Relaxed surfaces of MgPo (P63mc)

Miller indices refer to the conventional cell with roughly a = 4.7 Å, c = 7.7 Å. A slab's termination, or an adsorbate's site, needn't be the most stable one. Unless it was free, the lattice is the bulk crystal's, which may come from another functional.

A (10-10) slab (8 Mg and 8 Po atoms), relaxed in r2SCAN+rVV10:
16
Lattice="4.6863 0 0 0 7.6535 0 0 0 27.8482" pbc="T T F"
Po 2.343 3.022 6.866
Mg 2.343 0.469 7.902
Mg 0 3.677 8.365
Po 0 6.639 8.546
Po 0 2.792 11.142
Mg 0 7.566 11.284
Mg 2.343 3.718 12.513
Po 2.343 6.598 12.623
Po 2.343 2.771 15.225
Mg 2.343 7.545 15.336
Mg 0 3.74 16.564
Po 0 6.618 16.706
Po 0 2.812 19.302
Mg 0 7.504 19.483
Mg 2.343 4.296 19.947
Po 2.343 6.849 20.982

A (11-20) slab (14 Mg and 14 Po atoms), relaxed in r2SCAN+rVV10:
28
Lattice="7.6535 0 0 0 8.1169 0 0 0 28.3789" pbc="T T F"
Po 6.76 2.543 6.934
Po 2.933 5.574 6.934
Mg 4.161 3.197 7.767
Mg 0.334 4.92 7.767
Mg 7.565 1.379 9.401
Mg 3.738 6.738 9.401
Po 2.821 1.367 9.5
Po 6.647 6.75 9.5
Po 6.638 2.696 11.815
Po 2.811 5.42 11.815
Mg 3.752 2.7 11.868
Mg 7.579 5.417 11.868
Po 2.789 1.338 14.189
Mg 7.567 1.37 14.189
Mg 3.74 6.747 14.189
Po 6.615 6.779 14.189
Mg 3.752 2.7 16.511
Mg 7.579 5.417 16.511
Po 6.638 2.696 16.564
Po 2.811 5.42 16.564
Po 2.821 1.367 18.879
Po 6.647 6.75 18.879
Mg 7.565 1.379 18.978
Mg 3.738 6.738 18.978
Mg 4.161 3.197 20.612
Mg 0.334 4.92 20.612
Po 6.76 2.543 21.445
Po 2.933 5.574 21.445

A (21-30) slab (14 Mg and 14 Po atoms), relaxed in r2SCAN+rVV10:
28
Lattice="7.6535 0 0 0 12.3988 0 0 0 24.035" pbc="T T F"
Po 2.924 9.863 6.953
Po 6.726 6.891 7.525
Mg 0.34 9.363 7.887
Mg 4.128 7.69 8.231
Po 2.898 1.876 8.337
Mg 3.606 11.617 9.107
Po 6.573 11.497 9.177
Mg 0.359 1.546 9.392
Po 2.787 6.158 10.232
Mg 7.525 6.219 10.164
Mg 3.715 3.402 10.569
Po 6.611 3.55 10.828
Po 2.752 10.661 11.729
Mg 7.497 10.622 11.766
Po 6.579 7.937 12.306
Mg 3.671 7.976 12.269
Po 2.784 2.65 13.207
Mg 7.542 2.797 13.466
Po 6.613 0.042 13.803
Mg 3.698 12.38 13.871
Mg 4.186 4.653 14.643
Mg 7.432 6.981 14.928
Po 2.746 7.101 14.858
Po 6.725 4.323 15.698
Mg 0.301 10.908 15.804
Mg 4.167 9.235 16.148
Po 2.9 11.707 16.51
Po 6.751 8.735 17.082

A (20-21) slab (14 Mg and 14 Po atoms), relaxed in r2SCAN+rVV10 with the first 12 atoms held:
28
Lattice="4.6863 0 0 2.3432 15.8358 0 0 0 28.3771" pbc="T T F"
Mg 4.686 10.405 11.41
Po 4.686 1.393 11.819
Po 4.686 13.183 12.146
Mg 4.686 6.013 13.044
Mg 2.343 1.967 13.371
Po 4.686 8.791 13.781
Po 2.343 4.745 14.108
Mg 4.686 13.411 15.006
Mg 2.343 9.365 15.333
Po 2.343 0.353 15.742
Po 2.343 12.143 16.069
Mg 2.343 4.973 16.967
Po 2.337 2.754 7.736
Mg 4.687 15.816 8.069
Po 2.344 14.206 8.199
Mg 4.681 2.897 9.312
Po 2.341 10.09 9.804
Mg 2.358 7.356 9.974
Po 4.702 5.767 10.213
Mg 2.342 14.438 10.993
Mg 4.687 1.484 16.984
Po 2.318 7.943 17.879
Mg 4.661 9.472 18.192
Po 4.69 3.981 18.282
Mg 2.348 12.568 18.859
Po 2.344 15.502 19.582
Po 4.695 11.441 20.307
Mg 4.687 14.278 20.325
